Relaxed structures from a DFT study of Ag at the Σ7 (111) twist grain boundary in fcc Cu

They can include metastable forms and reference structures, such as a clean host or a free molecule. Learned potentials proposed many of the starting structures, and made any amorphous part.

A slab (AgCu272), relaxed in r2SCAN with the first 42 atoms held:
273
Lattice="10.0342 5.7932 0 -10.0342 5.7932 0 0 0 37.83" pbc="T T F"
Cu -1.196 1.985 16.758
Cu 1.238 2.7 16.771
Cu -3.12 3.577 16.845
Cu 3.57 3.576 16.845
Cu -7.377 4.401 16.824
Cu -0.688 4.401 16.824
Cu 6.002 4.401 16.824
Cu -5.055 5.263 16.818
Cu 1.634 5.263 16.818
Cu 8.324 5.262 16.818
Cu -9.389 6.02 16.764
Cu -2.7 6.02 16.764
Cu 3.989 6.02 16.764
Cu -6.956 6.858 16.823
Cu -0.267 6.858 16.823
Cu 6.422 6.858 16.823
Cu -4.541 7.778 16.758
Cu 2.148 7.778 16.758
Cu -2.107 8.493 16.771
Cu 4.583 8.493 16.771
Cu 0.225 9.37 16.845
Cu -6.488 5.548 18.933
Cu 0.201 5.548 18.933
Cu 6.891 5.547 18.933
Cu -1.233 1.346 19.019
Cu -3.642 2.269 18.954
Cu 3.047 2.269 18.954
Cu 0.613 3.101 19.006
Cu -1.733 3.868 18.957
Cu 4.956 3.868 18.957
Cu -4.057 4.72 18.957
Cu 2.633 4.72 18.957
Cu -8.827 6.426 19.011
Cu -2.138 6.426 19.011
Cu 4.552 6.426 19.011
Cu -4.577 7.139 19.019
Cu 2.112 7.139 19.019
Cu -0.297 8.062 18.954
Cu -2.732 8.894 19.006
Cu 3.957 8.894 19.006
Cu 1.612 9.661 18.957
Cu -0.712 10.513 18.957
Ag -7.908 5.777 6.207
Cu 0.164 1.679 6.504
Cu -4.073 2.456 6.512
Cu 2.616 2.531 6.505
Cu -1.708 3.306 6.515
Cu 5 3.306 6.51
Cu -5.946 4.08 6.505
Cu 0.687 4.131 6.516
Cu -3.596 4.95 6.516
Cu 3.085 4.965 6.512
Cu -1.218 5.777 6.518
Cu 5.471 5.777 6.51
Cu -5.458 6.629 6.505
Cu 1.167 6.588 6.515
Cu 7.847 6.604 6.51
Cu -3.113 7.437 6.513
Cu 3.567 7.421 6.508
Cu -0.745 8.249 6.516
Cu 1.639 9.022 6.506
Cu -2.667 9.91 6.512
Cu -0.324 10.72 6.505
Cu -0.74 0.532 8.547
Cu 1.647 1.363 8.528
Cu -6.472 5.499 8.53
Cu -5.999 7.982 8.549
Cu 3.083 8.811 8.547
Cu 1.169 10.462 8.529
Cu -2.65 2.187 8.56
Cu -0.265 3.019 8.56
Cu -4.557 3.842 8.56
Cu 2.126 3.85 8.56
Cu -2.173 4.672 8.565
Cu 4.515 4.672 8.557
Cu 0.213 5.499 8.565
Cu 6.903 5.498 8.557
Cu -4.081 6.327 8.56
Cu 2.604 6.33 8.558
Cu -1.696 7.153 8.564
Cu 4.994 7.154 8.556
Cu 0.69 7.978 8.561
Cu -3.611 8.808 8.558
Cu -1.223 9.634 8.56
Cu -1.217 1.91 10.611
Cu 1.175 2.736 10.605
Cu -3.128 3.565 10.618
Cu 3.563 3.565 10.613
Cu -7.429 4.394 10.596
Cu -0.738 4.392 10.619
Cu 5.952 4.393 10.614
Cu -5.041 5.222 10.607
Cu 1.652 5.223 10.616
Cu 8.341 5.224 10.611
Cu -9.337 6.048 10.594
Cu -2.65 6.048 10.617
Cu 4.04 6.048 10.611
Cu -6.953 6.875 10.596
Cu -0.262 6.877 10.619
Cu 6.426 6.877 10.614
Cu -4.563 7.704 10.611
Cu 2.128 7.705 10.611
Cu -2.173 8.533 10.614
Cu 4.516 8.532 10.609
Cu 0.218 9.362 10.609
Cu 0.221 1.639 12.663
Cu -4.084 2.47 12.679
Cu 2.608 2.468 12.673
Cu -1.692 3.291 12.679
Cu 4.999 3.292 12.677
Cu -5.989 4.126 12.669
Cu 0.704 4.124 12.674
Cu 3.091 4.949 12.679
Cu -3.602 4.951 12.677
Cu -7.903 5.774 12.664
Cu -1.214 5.773 12.678
Cu 5.476 5.773 12.676
Cu -5.52 6.608 12.669
Cu 1.172 6.608 12.676
Cu 7.861 6.609 12.674
Cu -3.125 7.434 12.67
Cu 3.565 7.433 12.668
Cu -0.736 8.265 12.678
Cu 1.654 9.087 12.672
Cu -2.641 9.921 12.675
Cu -0.253 10.746 12.672
Cu -0.741 0.544 14.723
Cu 1.656 1.351 14.724
Cu -2.658 2.194 14.747
Cu -0.24 3.025 14.724
Cu -4.548 3.859 14.748
Cu 2.144 3.857 14.748
Cu -2.159 4.66 14.747
Cu 4.531 4.66 14.747
Cu -6.468 5.504 14.736
Cu 0.223 5.503 14.739
Cu 6.913 5.505 14.739
Cu -4.088 6.337 14.724
Cu 2.603 6.336 14.725
Cu -1.688 7.145 14.727
Cu 5 7.144 14.727
Cu -6.002 7.987 14.745
Cu 0.688 7.988 14.746
Cu -3.584 8.82 14.725
Cu 3.104 8.82 14.723
Cu -1.2 9.653 14.748
Cu 1.187 10.454 14.743
Cu -3.145 3.611 21.041
Cu 3.544 3.611 21.041
Cu -5.528 4.453 21.031
Cu 1.161 4.453 21.031
Cu -7.916 5.257 21.03
Cu -1.227 5.257 21.03
Cu 5.463 5.257 21.03
Cu -6.029 6.92 21.034
Cu 0.661 6.92 21.034
Cu 7.35 6.92 21.034
Cu 0.2 9.404 21.04
Cu -2.183 10.246 21.031
Cu -0.267 0.296 21.054
Cu 1.63 1.972 21.053
Cu -0.767 2.778 21.053
Cu -3.611 6.089 21.055
Cu 3.078 6.089 21.055
Cu -1.714 7.765 21.053
Cu 4.975 7.765 21.053
Cu -4.111 8.571 21.053
Cu 2.578 8.571 21.053
Cu 0.197 1.676 23.114
Cu -2.196 2.501 23.108
Cu -4.581 3.336 23.108
Cu 2.108 3.336 23.108
Cu -6.968 4.159 23.104
Cu -0.278 4.159 23.104
Cu 6.411 4.159 23.104
Cu -2.666 4.984 23.108
Cu 4.024 4.984 23.108
Cu -5.06 5.817 23.105
Cu 1.63 5.817 23.105
Cu 8.319 5.817 23.105
Cu -7.451 6.64 23.104
Cu -0.762 6.64 23.104
Cu 5.928 6.64 23.104
Cu -3.148 7.47 23.114
Cu 3.541 7.47 23.114
Cu -5.541 8.294 23.108
Cu 1.148 8.294 23.108
Cu -1.237 9.13 23.108
Cu 0.679 10.777 23.108
Cu -1.239 1.397 25.175
Cu -3.629 2.224 25.173
Cu 3.061 2.224 25.173
Cu 0.673 3.053 25.174
Cu -1.715 3.878 25.173
Cu 4.974 3.878 25.173
Cu -4.104 4.708 25.173
Cu 2.585 4.708 25.173
Cu -6.494 5.535 25.171
Cu 0.195 5.535 25.171
Cu 6.885 5.535 25.171
Cu -8.883 6.362 25.174
Cu -2.194 6.362 25.175
Cu 4.496 6.362 25.175
Cu -4.584 7.19 25.175
Cu 2.106 7.19 25.175
Cu -0.284 8.017 25.173
Cu -2.671 8.846 25.174
Cu 4.018 8.846 25.174
Cu 1.63 9.672 25.173
Cu -0.76 10.502 25.173
Cu -0.287 0.29 27.239
Cu 1.624 1.945 27.239
Cu -0.764 2.773 27.239
Cu -3.154 3.601 27.238
Cu 3.536 3.601 27.238
Cu -5.543 4.429 27.238
Cu 1.147 4.429 27.238
Cu -7.932 5.255 27.238
Cu -1.242 5.255 27.238
Cu 5.447 5.255 27.238
Cu -3.632 6.084 27.239
Cu 3.058 6.084 27.239
Cu -6.021 6.911 27.238
Cu 0.668 6.911 27.238
Cu 7.358 6.911 27.238
Cu -1.72 7.738 27.239
Cu 4.969 7.738 27.239
Cu -4.109 8.566 27.239
Cu 2.58 8.566 27.239
Cu 0.191 9.394 27.238
Cu -2.198 10.222 27.238
Cu 0.193 1.664 29.298
Cu -2.196 2.491 29.297
Cu -4.585 3.319 29.297
Cu 2.104 3.319 29.297
Cu -6.974 4.147 29.297
Cu -0.285 4.147 29.297
Cu 6.405 4.147 29.297
Cu -2.674 4.974 29.297
Cu 4.016 4.974 29.297
Cu -5.063 5.802 29.297
Cu 1.626 5.802 29.297
Cu 8.316 5.802 29.297
Cu -7.452 6.629 29.297
Cu -0.763 6.629 29.297
Cu 5.927 6.629 29.297
Cu -3.152 7.457 29.298
Cu 3.538 7.457 29.298
Cu -5.541 8.284 29.297
Cu 1.148 8.285 29.297
Cu -1.241 9.112 29.297
Cu 0.671 10.767 29.297
Cu -1.239 1.387 31.34
Cu -3.628 2.214 31.34
Cu 3.062 2.214 31.34
Cu 0.673 3.042 31.34
Cu -1.717 3.869 31.34
Cu 4.973 3.869 31.34
Cu -4.106 4.697 31.34
Cu 2.584 4.697 31.34
Cu -6.495 5.524 31.34
Cu 0.195 5.525 31.34
Cu 6.884 5.525 31.34
Cu -8.884 6.352 31.34
Cu -2.194 6.352 31.34
Cu 4.495 6.352 31.34
Cu -4.584 7.18 31.34
Cu 2.106 7.18 31.34
Cu -0.283 8.007 31.34
Cu -2.672 8.835 31.34
Cu 4.017 8.835 31.34
Cu 1.628 9.663 31.34
Cu -0.761 10.49 31.34

A slab (AgCu273), relaxed in r2SCAN with the first 42 atoms held:
274
Lattice="10.0342 5.7932 0 -10.0342 5.7932 0 0 0 37.83" pbc="T T F"
Cu -1.196 1.985 16.758
Cu 1.238 2.7 16.771
Cu -3.12 3.577 16.845
Cu 3.57 3.576 16.845
Cu -7.377 4.401 16.824
Cu -0.688 4.401 16.824
Cu 6.002 4.401 16.824
Cu -5.055 5.263 16.818
Cu 1.634 5.263 16.818
Cu 8.324 5.262 16.818
Cu -9.389 6.02 16.764
Cu -2.7 6.02 16.764
Cu 3.989 6.02 16.764
Cu -6.956 6.858 16.823
Cu -0.267 6.858 16.823
Cu 6.422 6.858 16.823
Cu -4.541 7.778 16.758
Cu 2.148 7.778 16.758
Cu -2.107 8.493 16.771
Cu 4.583 8.493 16.771
Cu 0.225 9.37 16.845
Cu -6.488 5.548 18.933
Cu 0.201 5.548 18.933
Cu 6.891 5.547 18.933
Cu -1.233 1.346 19.019
Cu -3.642 2.269 18.954
Cu 3.047 2.269 18.954
Cu 0.613 3.101 19.006
Cu -1.733 3.868 18.957
Cu 4.956 3.868 18.957
Cu -4.057 4.72 18.957
Cu 2.633 4.72 18.957
Cu -8.827 6.426 19.011
Cu -2.138 6.426 19.011
Cu 4.552 6.426 19.011
Cu -4.577 7.139 19.019
Cu 2.112 7.139 19.019
Cu -0.297 8.062 18.954
Cu -2.732 8.894 19.006
Cu 3.957 8.894 19.006
Cu 1.612 9.661 18.957
Cu -0.712 10.513 18.957
Cu 0.218 1.64 6.509
Cu -4.082 2.467 6.51
Cu 2.607 2.467 6.51
Cu -1.694 3.295 6.51
Cu 4.996 3.295 6.51
Cu -5.994 4.123 6.51
Cu 0.696 4.123 6.511
Cu -3.605 4.95 6.51
Cu 3.085 4.95 6.51
Cu -7.905 5.777 6.511
Cu -1.216 5.778 6.511
Cu 5.474 5.778 6.511
Cu -5.516 6.605 6.51
Cu 1.173 6.605 6.511
Cu 7.863 6.605 6.51
Cu -3.127 7.433 6.509
Cu 3.563 7.433 6.509
Cu -0.738 8.261 6.511
Cu 1.651 9.088 6.511
Cu -2.649 9.916 6.51
Cu -0.26 10.743 6.51
Cu -0.738 0.534 8.552
Cu 1.651 1.362 8.552
Cu -2.65 2.19 8.554
Cu -0.261 3.017 8.552
Cu -4.56 3.845 8.553
Cu 2.129 3.845 8.554
Cu -2.172 4.672 8.554
Cu 4.518 4.672 8.554
Cu -6.472 5.5 8.554
Cu 0.217 5.5 8.554
Cu 6.907 5.5 8.554
Cu -4.083 6.327 8.552
Cu 2.607 6.327 8.552
Cu -1.694 7.155 8.553
Cu 4.995 7.155 8.552
Cu -5.995 7.983 8.553
Cu 0.694 7.983 8.554
Cu -3.605 8.81 8.552
Cu 3.084 8.81 8.552
Cu -1.216 9.638 8.554
Cu 1.173 10.465 8.554
Cu -1.215 1.912 10.608
Cu 1.175 2.74 10.608
Cu -3.125 3.567 10.612
Cu 3.564 3.567 10.612
Cu -7.425 4.393 10.611
Cu -0.736 4.393 10.611
Cu 5.954 4.394 10.611
Cu -5.036 5.223 10.61
Cu 1.654 5.224 10.61
Cu 8.343 5.223 10.61
Cu -9.337 6.049 10.608
Cu -2.647 6.049 10.608
Cu 4.042 6.049 10.608
Cu -6.949 6.878 10.611
Cu -0.26 6.878 10.611
Cu 6.429 6.878 10.61
Cu -4.559 7.705 10.608
Cu 2.13 7.705 10.608
Cu -2.169 8.534 10.608
Cu 4.52 8.533 10.608
Cu 0.219 9.36 10.612
Cu 0.222 1.641 12.666
Cu -4.081 2.47 12.677
Cu 2.608 2.471 12.676
Cu -1.689 3.293 12.675
Cu 5 3.293 12.676
Cu -5.985 4.127 12.673
Cu 0.705 4.127 12.673
Cu -3.598 4.952 12.676
Cu 3.092 4.951 12.676
Cu -7.901 5.774 12.673
Cu -1.212 5.774 12.673
Cu 5.478 5.774 12.673
Cu -5.516 6.609 12.672
Cu 1.173 6.609 12.672
Cu 7.863 6.609 12.672
Cu -3.123 7.434 12.666
Cu 3.567 7.434 12.666
Cu -0.736 8.264 12.677
Cu 1.656 9.086 12.675
Cu -2.64 9.92 12.673
Cu -0.253 10.745 12.676
Cu -0.741 0.544 14.723
Cu 1.657 1.352 14.726
Cu -2.657 2.195 14.745
Cu -0.239 3.027 14.724
Cu -4.545 3.859 14.748
Cu 2.144 3.859 14.749
Cu -2.157 4.66 14.746
Cu 4.532 4.66 14.746
Cu -6.466 5.505 14.738
Cu 0.224 5.505 14.738
Cu 6.913 5.505 14.738
Cu -4.086 6.337 14.724
Cu 2.604 6.337 14.723
Cu -1.688 7.145 14.726
Cu 5.002 7.145 14.726
Cu -6.001 7.988 14.745
Cu 0.688 7.988 14.745
Cu -3.583 8.82 14.724
Cu 3.106 8.82 14.724
Cu -1.2 9.652 14.748
Cu 1.188 10.454 14.746
Cu -3.145 3.611 21.04
Cu 3.543 3.613 21.042
Cu -5.529 4.454 21.031
Cu 1.162 4.455 21.032
Cu -7.917 5.258 21.032
Cu -1.226 5.258 21.03
Cu 5.463 5.258 21.031
Cu -6.029 6.922 21.033
Cu 0.662 6.922 21.036
Cu 7.351 6.921 21.035
Cu 0.201 9.406 21.042
Cu -2.183 10.248 21.032
Cu -0.267 0.297 21.058
Cu 1.629 1.974 21.054
Cu -0.766 2.779 21.054
Cu -3.611 6.09 21.053
Cu 3.078 6.09 21.055
Cu -1.713 7.767 21.052
Cu 4.975 7.765 21.054
Cu -4.111 8.573 21.053
Cu 2.579 8.572 21.054
Cu 0.197 1.679 23.12
Cu -2.196 2.503 23.108
Cu -4.581 3.338 23.106
Cu 2.107 3.34 23.11
Cu -6.968 4.16 23.105
Cu -0.277 4.161 23.105
Cu 6.411 4.162 23.105
Cu -2.665 4.986 23.105
Cu 4.023 4.987 23.111
Cu -5.06 5.819 23.102
Cu 1.631 5.82 23.109
Cu 8.319 5.819 23.11
Cu -7.452 6.643 23.105
Cu -0.76 6.643 23.102
Cu 5.928 6.641 23.107
Cu -3.148 7.473 23.111
Cu 3.542 7.471 23.117
Cu -5.542 8.298 23.106
Cu 1.151 8.298 23.11
Cu -1.235 9.133 23.108
Cu 0.679 10.78 23.113
Cu -1.239 1.401 25.181
Cu -3.628 2.226 25.172
Cu 3.06 2.229 25.172
Cu 0.673 3.057 25.183
Cu -1.714 3.881 25.171
Cu 4.974 3.883 25.172
Cu -4.104 4.71 25.167
Cu 2.585 4.711 25.18
Cu -6.494 5.538 25.169
Cu 0.197 5.54 25.171
Cu 6.885 5.538 25.179
Cu -8.881 6.365 25.181
Cu -2.191 6.366 25.169
Cu 4.498 6.364 25.181
Cu -4.584 7.195 25.169
Cu 2.107 7.195 25.182
Cu -0.282 8.022 25.172
Cu 4.019 8.848 25.174
Cu -2.67 8.85 25.173
Cu 1.631 9.676 25.181
Cu -0.76 10.504 25.179
Cu -0.286 0.294 27.245
Cu 1.627 1.948 27.248
Cu -0.765 2.779 27.248
Cu -3.152 3.603 27.232
Cu 3.537 3.603 27.244
Cu -5.542 4.431 27.232
Cu 1.144 4.434 27.246
Cu -7.928 5.26 27.247
Cu -1.239 5.261 27.233
Cu 5.449 5.256 27.246
Cu -3.63 6.088 27.223
Cu 3.059 6.088 27.244
Cu -6.021 6.916 27.233
Cu 0.668 6.916 27.244
Cu 7.359 6.917 27.247
Cu -1.718 7.743 27.234
Cu 4.972 7.743 27.245
Cu -4.11 8.571 27.234
Cu 2.584 8.572 27.248
Cu 0.19 9.397 27.246
Cu -2.198 10.223 27.247
Cu 0.194 1.668 29.304
Cu -2.198 2.503 29.31
Cu -4.582 3.326 29.299
Cu 2.102 3.325 29.302
Cu 6.406 4.142 29.309
Cu -6.965 4.156 29.309
Cu -0.292 4.155 29.31
Cu -2.674 4.981 29.282
Cu 4.015 4.977 29.301
Cu -5.06 5.807 29.282
Cu 1.626 5.808 29.301
Cu 8.316 5.806 29.304
Cu -7.444 6.632 29.31
Cu -0.766 6.634 29.301
Cu 5.928 6.63 29.303
Cu -3.152 7.459 29.283
Cu 3.541 7.461 29.302
Cu -5.538 8.285 29.301
Cu 1.152 8.291 29.302
Cu -1.244 9.112 29.309
Cu 0.672 10.772 29.303
Cu -1.238 1.391 31.346
Cu -3.628 2.208 31.346
Cu 3.054 2.224 31.346
Cu 0.669 3.048 31.346
Cu 4.97 3.879 31.346
Cu -4.113 4.675 31.329
Cu 2.583 4.703 31.344
Cu 0.203 5.53 31.346
Cu 6.886 5.524 31.347
Cu -8.882 6.357 31.346
Cu -2.168 6.362 31.332
Cu 4.496 6.354 31.345
Cu -4.599 7.204 31.332
Cu 2.109 7.185 31.345
Cu -0.272 8.016 31.346
Cu 4.016 8.832 31.346
Cu 1.633 9.671 31.346
Cu -0.76 10.494 31.346
Cu -1.722 3.88 31.364
Cu -6.485 5.532 31.364
Cu -2.672 8.832 31.363
Ag -3.628 6.071 33.402

A slab (AgCu273), relaxed in r2SCAN with the first 42 atoms held:
274
Lattice="10.0342 5.7932 0 -10.0342 5.7932 0 0 0 37.83" pbc="T T F"
Cu -1.196 1.985 16.758
Cu 1.238 2.7 16.771
Cu -3.12 3.577 16.845
Cu 3.57 3.576 16.845
Cu -7.377 4.401 16.824
Cu -0.688 4.401 16.824
Cu 6.002 4.401 16.824
Cu -5.055 5.263 16.818
Cu 1.634 5.263 16.818
Cu 8.324 5.262 16.818
Cu -9.389 6.02 16.764
Cu -2.7 6.02 16.764
Cu 3.989 6.02 16.764
Cu -6.956 6.858 16.823
Cu -0.267 6.858 16.823
Cu 6.422 6.858 16.823
Cu -4.541 7.778 16.758
Cu 2.148 7.778 16.758
Cu -2.107 8.493 16.771
Cu 4.583 8.493 16.771
Cu 0.225 9.37 16.845
Cu -6.488 5.548 18.933
Cu 0.201 5.548 18.933
Cu 6.891 5.547 18.933
Cu -1.233 1.346 19.019
Cu -3.642 2.269 18.954
Cu 3.047 2.269 18.954
Cu 0.613 3.101 19.006
Cu -1.733 3.868 18.957
Cu 4.956 3.868 18.957
Cu -4.057 4.72 18.957
Cu 2.633 4.72 18.957
Cu -8.827 6.426 19.011
Cu -2.138 6.426 19.011
Cu 4.552 6.426 19.011
Cu -4.577 7.139 19.019
Cu 2.112 7.139 19.019
Cu -0.297 8.062 18.954
Cu -2.732 8.894 19.006
Cu 3.957 8.894 19.006
Cu 1.612 9.661 18.957
Cu -0.712 10.513 18.957
Cu 0.215 1.639 6.508
Cu -4.086 2.467 6.509
Cu 2.604 2.467 6.509
Cu -1.696 3.294 6.51
Cu 4.993 3.294 6.509
Cu -5.997 4.122 6.509
Cu 0.693 4.122 6.51
Cu -3.608 4.949 6.51
Cu 3.082 4.949 6.509
Cu -7.908 5.777 6.51
Cu -1.218 5.777 6.51
Cu 5.471 5.777 6.51
Cu -5.519 6.604 6.51
Cu 1.17 6.604 6.51
Cu 7.86 6.604 6.51
Cu -3.13 7.432 6.509
Cu 3.56 7.432 6.508
Cu -0.741 8.26 6.51
Cu 1.648 9.087 6.509
Cu -2.652 9.915 6.51
Cu -0.263 10.742 6.509
Cu -0.741 0.533 8.552
Cu 1.648 1.361 8.552
Cu -2.653 2.189 8.553
Cu -0.263 3.016 8.552
Cu -4.563 3.844 8.553
Cu 2.126 3.844 8.553
Cu -2.174 4.671 8.553
Cu 4.515 4.671 8.553
Cu -6.475 5.499 8.554
Cu 0.215 5.499 8.554
Cu 6.904 5.499 8.554
Cu -4.086 6.327 8.552
Cu 2.604 6.327 8.552
Cu -1.697 7.154 8.552
Cu 4.993 7.154 8.552
Cu -5.998 7.982 8.553
Cu 0.692 7.982 8.553
Cu -3.608 8.809 8.552
Cu 3.081 8.809 8.552
Cu -1.218 9.637 8.553
Cu 1.17 10.464 8.553
Cu -1.217 1.911 10.608
Cu 1.173 2.74 10.608
Cu -3.128 3.566 10.612
Cu 3.561 3.566 10.612
Cu -7.428 4.393 10.61
Cu -0.738 4.393 10.61
Cu 5.951 4.393 10.61
Cu -5.038 5.223 10.61
Cu 1.651 5.223 10.61
Cu 8.341 5.223 10.61
Cu -9.339 6.048 10.608
Cu -2.65 6.048 10.608
Cu 4.04 6.048 10.608
Cu -6.952 6.877 10.61
Cu -0.263 6.877 10.611
Cu 6.427 6.877 10.611
Cu -4.562 7.704 10.608
Cu 2.127 7.704 10.608
Cu -2.172 8.533 10.608
Cu 4.518 8.533 10.608
Cu 0.217 9.36 10.612
Cu 0.22 1.64 12.666
Cu -4.083 2.47 12.676
Cu 2.607 2.47 12.677
Cu -1.691 3.292 12.675
Cu 4.998 3.293 12.675
Cu -5.987 4.126 12.672
Cu 0.703 4.126 12.672
Cu -3.6 4.951 12.676
Cu 3.09 4.951 12.676
Cu -7.903 5.774 12.673
Cu -1.214 5.774 12.673
Cu 5.476 5.774 12.673
Cu -5.518 6.609 12.672
Cu 1.172 6.609 12.672
Cu 7.861 6.609 12.672
Cu -3.124 7.434 12.666
Cu 3.565 7.434 12.666
Cu -0.738 8.263 12.677
Cu 1.654 9.086 12.675
Cu -2.642 9.919 12.672
Cu -0.255 10.744 12.676
Cu -0.742 0.544 14.723
Cu 1.656 1.351 14.726
Cu -2.658 2.195 14.746
Cu -0.24 3.026 14.724
Cu -4.546 3.859 14.748
Cu 2.143 3.859 14.748
Cu -2.158 4.66 14.746
Cu 4.531 4.66 14.746
Cu -6.467 5.504 14.738
Cu 0.223 5.504 14.738
Cu 6.912 5.504 14.738
Cu -4.087 6.337 14.723
Cu 2.603 6.337 14.723
Cu -1.689 7.145 14.726
Cu 5 7.144 14.726
Cu -6.002 7.988 14.745
Cu 0.687 7.988 14.745
Cu -3.584 8.82 14.724
Cu 3.105 8.819 14.724
Cu -1.201 9.652 14.748
Cu 1.187 10.453 14.745
Cu -3.145 3.611 21.041
Cu 3.545 3.611 21.04
Cu -5.528 4.453 21.031
Cu 1.161 4.454 21.032
Cu -7.916 5.257 21.029
Cu -1.227 5.258 21.031
Cu 5.464 5.258 21.032
Cu -6.029 6.921 21.032
Cu 0.66 6.92 21.035
Cu 7.35 6.921 21.036
Cu 0.199 9.403 21.041
Cu -2.183 10.246 21.032
Cu -0.267 0.296 21.054
Cu 1.63 1.972 21.051
Cu -0.768 2.779 21.053
Cu -3.61 6.089 21.055
Cu 3.078 6.089 21.055
Cu -1.713 7.765 21.054
Cu 4.975 7.765 21.055
Cu -4.11 8.572 21.053
Cu 2.578 8.57 21.053
Cu 0.196 1.677 23.111
Cu -2.197 2.503 23.11
Cu -4.581 3.336 23.109
Cu 2.108 3.337 23.105
Cu -6.968 4.158 23.101
Cu -0.28 4.161 23.105
Cu 6.412 4.159 23.105
Cu -2.665 4.984 23.11
Cu 4.024 4.985 23.109
Cu -5.059 5.817 23.102
Cu 1.629 5.818 23.107
Cu 8.319 5.817 23.106
Cu -7.451 6.64 23.1
Cu -0.762 6.641 23.11
Cu 5.928 6.64 23.108
Cu -3.146 7.47 23.115
Cu 3.541 7.469 23.115
Cu -5.54 8.295 23.105
Cu 1.148 8.293 23.108
Cu -1.237 9.129 23.11
Cu 0.679 10.777 23.105
Cu -1.238 1.398 25.175
Cu -3.629 2.225 25.176
Cu 3.061 2.225 25.166
Cu 0.672 3.055 25.17
Cu -1.715 3.879 25.178
Cu 4.975 3.878 25.172
Cu -4.105 4.709 25.173
Cu 2.585 4.708 25.173
Cu -6.494 5.534 25.164
Cu 0.196 5.535 25.177
Cu 6.885 5.535 25.175
Cu -8.884 6.362 25.168
Cu -2.194 6.362 25.181
Cu 4.495 6.362 25.178
Cu -4.581 7.191 25.17
Cu 2.106 7.19 25.18
Cu -0.284 8.018 25.179
Cu -2.671 8.846 25.179
Cu 4.017 8.846 25.174
Cu 1.629 9.669 25.168
Cu -0.759 10.502 25.173
Cu -0.285 0.291 27.237
Cu 1.623 1.948 27.226
Cu -0.762 2.773 27.243
Cu -3.155 3.602 27.241
Cu 3.536 3.599 27.234
Cu -5.544 4.43 27.235
Cu 1.148 4.427 27.243
Cu -7.933 5.253 27.225
Cu -1.24 5.254 27.246
Cu 5.447 5.254 27.241
Cu -3.633 6.084 27.244
Cu 3.057 6.081 27.243
Cu -6.018 6.911 27.225
Cu 0.669 6.913 27.246
Cu 7.36 6.911 27.241
Cu -1.722 7.738 27.247
Cu 4.968 7.74 27.242
Cu -4.11 8.565 27.243
Cu 2.58 8.568 27.244
Cu 0.192 9.395 27.243
Cu -2.196 10.223 27.242
Cu 0.199 1.664 29.3
Cu -2.196 2.493 29.298
Cu -4.589 3.322 29.299
Cu 2.104 3.314 29.298
Cu -0.279 4.142 29.309
Cu 6.406 4.146 29.299
Cu -6.977 4.152 29.299
Cu -2.673 4.974 29.3
Cu 4.014 4.97 29.299
Cu -5.068 5.805 29.299
Cu 1.625 5.803 29.301
Cu 8.32 5.804 29.299
Cu -7.452 6.629 29.269
Cu -0.763 6.629 29.303
Cu 5.927 6.629 29.298
Cu -3.159 7.455 29.31
Cu 3.536 7.456 29.299
Cu -5.543 8.279 29.298
Cu 1.15 8.291 29.309
Cu -1.241 9.111 29.3
Cu 0.676 10.771 29.299
Cu -1.245 1.388 31.341
Cu -3.627 2.213 31.34
Cu 3.07 2.237 31.332
Cu -1.714 3.868 31.344
Cu 4.978 3.874 31.341
Cu -4.098 4.693 31.341
Cu 2.584 4.705 31.341
Cu -6.48 5.507 31.336
Cu 0.196 5.524 31.346
Cu 6.883 5.524 31.34
Cu -8.906 6.347 31.336
Cu -2.194 6.351 31.346
Cu 4.496 6.353 31.34
Cu 2.106 7.182 31.345
Cu -0.283 8.008 31.346
Cu -2.674 8.833 31.345
Cu 4.019 8.829 31.341
Cu -0.767 10.486 31.341
Cu 0.677 3.038 31.366
Cu -4.588 7.178 31.366
Cu 1.629 9.667 31.365
Ag -7.447 6.64 33.412
